Relaxed structures: Ge0.875Sn0.125/Si0.0625Ge0.84375Sn0.09375 on Ge0.9375Sn0.0625(001)

Each layer is strained to the substrate's lattice, and an alloy is one quasirandom cell.

Bulk Si0.0625Ge0.84375Sn0.09375, strained in its (001) plane (27 Ge, 2 Si and 3 Sn atoms), relaxed in r2SCAN+rVV10:
32
Lattice="8.0681 0 0 0 8.0681 0 0 0 11.4765" pbc="T T T"
Ge 0.005 4.121 0.786
Ge 4.029 4.117 0.797
Ge 0 7.985 0.791
Ge 4.033 7.985 0.799
Ge 2.011 4.061 2.207
Ge 6.057 4.061 2.207
Ge 2.029 8.038 2.182
Ge 6.039 8.037 2.182
Ge 2.005 1.997 3.588
Ge 6.065 1.992 3.594
Ge 2.031 6.066 3.611
Ge 6.037 6.071 3.617
Si 0.005 1.92 4.95
Ge 4.03 2.009 5.03
Ge 0.004 6.142 4.954
Ge 4.03 6.055 5.029
Ge 0.03 0.008 6.425
Sn -0.001 4.022 6.407
Ge 4.032 4.051 6.439
Ge 4.007 8.048 6.454
Si 2.017 8.043 7.833
Ge 6.054 8.042 7.833
Ge 2.096 4.065 7.911
Ge 5.97 4.069 7.911
Ge 2.034 1.972 9.159
Ge 6.033 2.005 9.185
Ge 2.029 6.096 9.324
Ge 6.039 6.07 9.35
Sn 0.006 2.016 10.745
Sn 4.027 2 10.775
Ge 0.005 6.058 10.764
Ge 4.029 6.071 10.786

A superlattice of the two layers (85 Ge, 3 Si and 8 Sn atoms), relaxed in r2SCAN:
96
Lattice="8.0681 0 0 0 8.0681 0 0 0 34.6531" pbc="T T T"
Ge 8.062 0.011 0.696
Ge 4.051 4.019 0.739
Ge 8.051 4.018 0.687
Ge 4.043 0.011 0.752
Ge 1.997 4.042 2.089
Ge 1.998 8.054 2.133
Ge 6.073 4.029 2.162
Ge 6.075 8.063 2.16
Ge 1.933 2.039 3.47
Ge 6.142 2.011 3.565
Ge 2.02 6.021 3.557
Ge 6.052 6.046 3.605
Ge 0.052 2.033 5.007
Sn 3.991 2.029 5.018
Ge 0.025 6.029 4.994
Ge 4.013 6.021 5.038
Ge 0.105 8.053 6.377
Ge 0.027 4.045 6.464
Ge 3.913 7.981 6.491
Ge 4.019 4.099 6.578
Sn 6.078 0.049 7.889
Ge 6.091 4.007 7.904
Ge 1.988 4.068 7.984
Ge 1.973 8.027 7.97
Ge 1.937 2.013 9.35
Ge 6.146 2.113 9.424
Ge 1.996 6.049 9.475
Sn 6.053 5.979 9.565
Ge 0.028 2.039 10.904
Sn 4.02 2.035 10.916
Ge 0.107 6.042 11.006
Ge 3.914 6.036 11.028
Ge 0.023 0.005 12.36
Ge 0.049 4.037 12.386
Ge 3.986 4.097 12.502
Ge 4.011 8.007 12.469
Ge 6.089 4.07 13.804
Ge 6.085 8.032 13.812
Ge 1.976 4.042 13.897
Ge 1.981 8.062 13.862
Ge 1.926 2.012 15.247
Ge 6.141 2.021 15.168
Ge 6.078 6.045 15.294
Ge 1.99 6.055 15.322
Sn 4.055 2.029 16.702
Ge 8.047 2.014 16.71
Ge 4.041 6.04 16.72
Ge 8.06 6.052 16.756
Ge 8.056 0.01 18.156
Ge 8.057 4.022 18.16
Ge 4.044 4.111 18.241
Ge 4.043 7.99 18.186
Ge 1.996 4.034 19.607
Ge 6.072 4.038 19.636
Ge 2.023 8.063 19.566
Ge 6.043 8.059 19.586
Ge 2.01 1.993 21.02
Ge 6.059 1.986 21.039
Ge 2.009 6.069 20.991
Ge 6.06 6.075 21.017
Si 0.008 1.915 22.387
Ge 0.009 6.144 22.382
Ge 4.026 6.056 22.419
Ge 4.028 2.009 22.473
Sn 0.001 4.022 23.847
Ge 0.033 0.006 23.865
Ge 4.031 4.062 23.867
Ge 4.005 8.037 23.881
Si 2.02 8.039 25.274
Ge 6.051 8.038 25.274
Ge 2.102 4.069 25.358
Ge 5.964 4.074 25.358
Ge 2.042 1.968 26.607
Ge 6.027 2.002 26.637
Ge 2.033 6.102 26.779
Ge 6.035 6.076 26.809
Sn 0.01 2.016 28.198
Sn 4.025 1.986 28.245
Ge 0.008 6.061 28.222
Ge 4.026 6.085 28.261
Ge 0.011 4.124 29.722
Ge 4.025 4.116 29.73
Ge 0.003 7.985 29.735
Ge 4.031 7.987 29.789
Ge 6.054 4.064 31.133
Ge 2.016 4.067 31.157
Ge 2.005 8.035 31.174
Ge 6.064 8.037 31.159
Ge 6.084 2.019 32.546
Ge 1.985 2.02 32.562
Ge 2.022 6.047 32.604
Ge 6.047 6.047 32.58
Ge 4.042 2.014 33.956
Si 8.061 2.017 33.961
Ge 8.057 6.047 33.968
Ge 4.046 6.051 34.006
